Relaxed structures: F-43m CuI(100) on F-43m CdS(100)

2 cells of CuI(100) on 2 of CdS(100), with [001] along [001]; the film is strained by −2.1% and −2.1% in the plane and +3.1% along its normal. The learned potential PET-MAD placed the film on the substrate, for up to three pairs of terminations. DFT then relaxed up to 6 Å on each side of the interface, with the rest of the substrate held and the rest of the film rigid, and the same atoms of each slab alone.

The interface (16 Cd, 14 Cu, 14 I and 16 S atoms), relaxed in r2SCAN+rVV10:
60
Lattice="4.1451 4.1451 0 -4.1451 4.1451 0 0 0 60.48" pbc="T T F"
S 1.972 4.136 7.482
Cd 2.097 2.537 9.24
Cd 2.101 5.748 9.228
S 0.008 2.068 10.643
S 0.016 6.221 10.64
Cd -4.126 4.144 12.117
Cd -0.021 4.146 12.112
S -2.072 4.145 13.57
S 2.072 4.145 13.57
Cd -2.072 2.072 15.035
Cd 2.073 2.073 15.035
S 0 2.072 16.501
S 0 6.218 16.501
Cd 0 0 17.966
Cd 0 4.145 17.966
S -2.072 4.145 19.432
S 2.072 4.145 19.432
Cd -2.072 2.072 20.897
Cd 2.072 2.072 20.897
S 0 2.072 22.363
S 0 6.218 22.363
Cd 0 0 23.828
Cd 0 4.145 23.828
S -2.072 4.145 25.294
S 2.072 4.145 25.294
Cd 2.072 2.086 26.747
Cd 2.072 6.204 26.747
S -0.001 2.07 28.206
S -0.001 6.215 28.206
Cd -3.92 4.143 29.646
Cd -0.226 4.143 29.646
S -2.074 4.136 31.297
I 2.072 4.135 31.366
Cu -2.075 2.364 32.617
Cu -2.077 5.905 32.621
I -0.003 2.064 34.182
I -0.003 6.209 34.181
Cu 0.006 4.138 35.715
Cu 4.134 4.136 35.715
I -2.075 4.137 37.252
I 2.07 4.137 37.252
Cu -2.075 6.21 38.795
Cu 2.07 6.21 38.795
I -0.003 2.065 40.338
I -0.003 6.21 40.338
Cu -0.003 4.137 41.881
Cu -0.003 8.282 41.881
I -2.075 4.137 43.425
I 2.07 4.137 43.425
Cu -2.075 6.21 44.968
Cu 2.07 6.21 44.968
I -0.003 2.065 46.511
I -0.003 6.21 46.511
Cu 0.004 4.148 48.054
Cu 0.002 8.268 48.055
I -2.071 4.144 49.604
I 2.073 4.145 49.606
Cu -1.299 2.074 50.903
Cu 1.295 2.068 50.896
I 0.004 2.072 53.007

The strained slab of F-43m CuI(100) alone (14 Cu and 14 I atoms), relaxed in r2SCAN+rVV10:
28
Lattice="4.1451 4.1451 0 -4.1451 4.1451 0 0 0 35.84" pbc="T T F"
I 2.058 4.131 6.796
Cu 2.067 2.836 8.901
Cu 2.067 5.435 8.897
I -0.007 2.064 10.195
I -0.005 6.212 10.194
Cu -4.134 4.137 11.746
Cu -0.014 4.138 11.744
I -2.076 4.138 13.288
I 2.069 4.138 13.288
Cu -2.076 6.211 14.832
Cu 2.069 6.211 14.832
I -0.003 2.066 16.375
I -0.003 6.211 16.375
Cu -0.003 4.138 17.918
Cu -0.003 8.283 17.918
I -2.076 4.138 19.461
I 2.069 4.138 19.461
Cu -2.076 6.211 21.005
Cu 2.069 6.211 21.005
I -0.003 2.066 22.548
I -0.003 6.211 22.548
Cu 0.003 4.149 24.091
Cu 0.002 8.269 24.092
I -2.072 4.144 25.64
I 2.072 4.146 25.642
Cu -1.3 2.075 26.94
Cu 1.294 2.069 26.933
I 0.003 2.073 29.044

The interface (16 Cd, 14 Cu, 14 I and 16 S atoms), relaxed in r2SCAN+rVV10:
60
Lattice="4.1451 4.1451 0 -4.1451 4.1451 0 0 0 56" pbc="T T F"
Cd 0.002 8.282 6.827
S -1.817 4.143 7.028
S 1.823 4.144 7.031
Cd -2.072 2.071 8.521
Cd -2.072 6.214 8.518
S 0.001 2.061 10.004
S 0 6.23 10.003
Cd 0 0 11.454
Cd 0 4.145 11.454
S -2.072 4.145 12.919
S 2.072 4.145 12.919
Cd -2.072 2.072 14.384
Cd 2.073 2.073 14.384
S 0 2.072 15.85
S 0 6.218 15.85
Cd 0 0 17.316
Cd 0 4.145 17.316
S -2.072 4.145 18.781
S 2.072 4.145 18.781
Cd -2.072 2.072 20.246
Cd 2.072 2.072 20.246
S 0 2.072 21.712
S 0 6.218 21.712
Cd 0 0 23.177
Cd 0 4.145 23.177
S -2.067 4.148 24.631
S 2.067 4.148 24.631
Cd -2.073 2.075 26.088
Cd 2.071 2.075 26.088
S -0.002 1.942 27.556
S -0.001 6.354 27.555
Cu -0.001 0.002 28.649
Cd -0.002 4.148 28.666
I -2.184 4.154 30.559
I 2.18 4.154 30.559
Cu -2.072 2.081 32.086
Cu 2.072 2.081 32.087
I -0.001 2.089 33.63
I 0 6.224 33.63
Cu 0 0.011 35.164
Cu 0 4.157 35.164
I -2.072 4.157 36.707
I 2.073 4.157 36.707
Cu -2.072 2.084 38.25
Cu 2.073 2.084 38.25
I 0 2.084 39.794
I 0 6.229 39.794
Cu 0 0.011 41.337
Cu 0 4.157 41.337
I -2.072 4.157 42.88
I 2.073 4.157 42.88
Cu -2.072 2.084 44.423
Cu 2.073 2.084 44.423
I 0.008 2.084 45.944
I 0.008 6.231 45.987
Cu -4.097 4.145 47.644
Cu 0.039 4.161 47.637
Cu 1.315 2.087 48.313
I -2.02 4.03 49.186
I 2.119 4.298 49.174

The strained slab of F-43m CuI(100) alone (14 Cu and 14 I atoms), relaxed in r2SCAN+rVV10:
28
Lattice="4.1451 4.1451 0 -4.1451 4.1451 0 0 0 32" pbc="T T F"
I -1.938 4.209 6.614
I 1.946 4.211 6.608
Cu 0 7.545 7.487
Cu 2.056 2.129 8.149
Cu -2.063 2.128 8.152
I -0.001 2.098 9.807
I -0.003 6.243 9.848
Cu 0.002 0.016 11.37
Cu 0.002 4.161 11.37
I -2.071 4.161 12.913
I 2.074 4.161 12.913
Cu -2.071 2.088 14.456
Cu 2.074 2.088 14.456
I 0.002 2.088 15.999
I 0.002 6.233 15.999
Cu 0.002 0.016 17.543
Cu 0.002 4.161 17.543
I -2.071 4.161 19.086
I 2.074 4.161 19.086
Cu -2.071 2.088 20.629
Cu 2.074 2.088 20.629
I 0.009 2.088 22.149
I 0.01 6.236 22.192
Cu -4.096 4.149 23.85
Cu 0.04 4.165 23.843
Cu 1.316 2.091 24.519
I -2.019 4.034 25.392
I 2.121 4.302 25.38

The interface (16 Cd, 14 Cu, 14 I and 16 S atoms), relaxed in r2SCAN+rVV10:
60
Lattice="4.1451 4.1451 0 -4.1451 4.1451 0 0 0 60.48" pbc="T T F"
S 1.972 4.136 7.798
Cd 2.101 5.748 9.545
Cd 2.097 2.537 9.557
S 0.008 2.068 10.96
S 0.016 6.221 10.956
Cd -4.126 4.144 12.434
Cd -0.021 4.146 12.428
S -2.072 4.145 13.886
S 2.072 4.145 13.886
Cd -2.072 2.072 15.352
Cd 2.073 2.073 15.352
S 0 2.072 16.817
S 0 6.218 16.817
Cd 0 0 18.283
Cd 0 4.145 18.283
S -2.072 4.145 19.748
S 2.072 4.145 19.748
Cd -2.072 2.072 21.214
Cd 2.072 2.072 21.214
S 0 2.072 22.679
S 0 6.218 22.679
Cd 0 0 24.145
Cd 0 4.145 24.145
S -2.072 4.145 25.61
S 2.072 4.145 25.61
Cd 2.066 2.082 27.038
Cd 2.068 6.197 27.07
S 0.013 2.149 28.548
S -0.024 6.291 28.546
Cd -3.749 4.285 29.944
Cd -0.406 4.287 29.95
S -2.081 3.56 31.538
Cu -2.105 5.055 33.13
I 0.083 5.891 34.046
I -0.138 1.746 34.053
Cu -0.015 3.826 35.56
Cu -0.009 7.968 35.557
I -2.088 3.806 37.135
I 2.057 3.798 37.13
Cu -2.091 5.875 38.654
Cu 2.054 5.875 38.654
I -0.018 1.73 40.197
I -0.019 5.875 40.197
Cu -0.019 3.803 41.741
Cu -0.018 7.948 41.741
I -2.091 3.803 43.284
I 2.054 3.803 43.284
Cu -2.091 5.875 44.827
Cu 2.054 5.875 44.827
I -0.018 1.73 46.37
I -0.019 5.875 46.37
Cu -0.019 3.803 47.914
Cu -0.018 7.948 47.914
I 2.062 3.802 49.434
I -2.083 3.805 49.477
Cu -2.044 5.864 51.135
Cu 2.093 5.879 51.128
Cu 3.369 3.805 51.804
I 0.028 1.871 52.664
I 0.034 5.748 52.677
